Relaxed structures from a DFT study of gaseous RhHF2; name: difluorohydridorhodium

They can include metastable forms and fragments. An ion may have rearranged or come apart. Learned potentials proposed many of the starting structures.

The neutral form of RhHF2 (2 F, 1 H and 1 Rh atoms, triplet), relaxed in ωB97X-D3(BJ):
4
pbc="F F F"
Rh 0.122 -0.154 0.244
H -0.416 0.598 -0.961
F -1.536 0.124 1.018
F 1.831 -0.568 -0.301

The cation of RhHF2 (2 F, 1 H and 1 Rh atoms, charge +1, quartet), relaxed in ωB97X-D3(BJ):
4
pbc="F F F"
Rh 0.072 -0.213 0.26
H -0.248 0.731 -0.898
F -1.522 0.048 1.012
F 1.698 -0.566 -0.374

The anion of RhHF2 (2 F, 1 H and 1 Rh atoms, charge -1, doublet), relaxed in ωB97X-D3(BJ):
4
pbc="F F F"
Rh 0.056 -0.19 0.234
H -0.221 0.753 -0.926
F -1.69 0.094 1.074
F 1.855 -0.657 -0.382
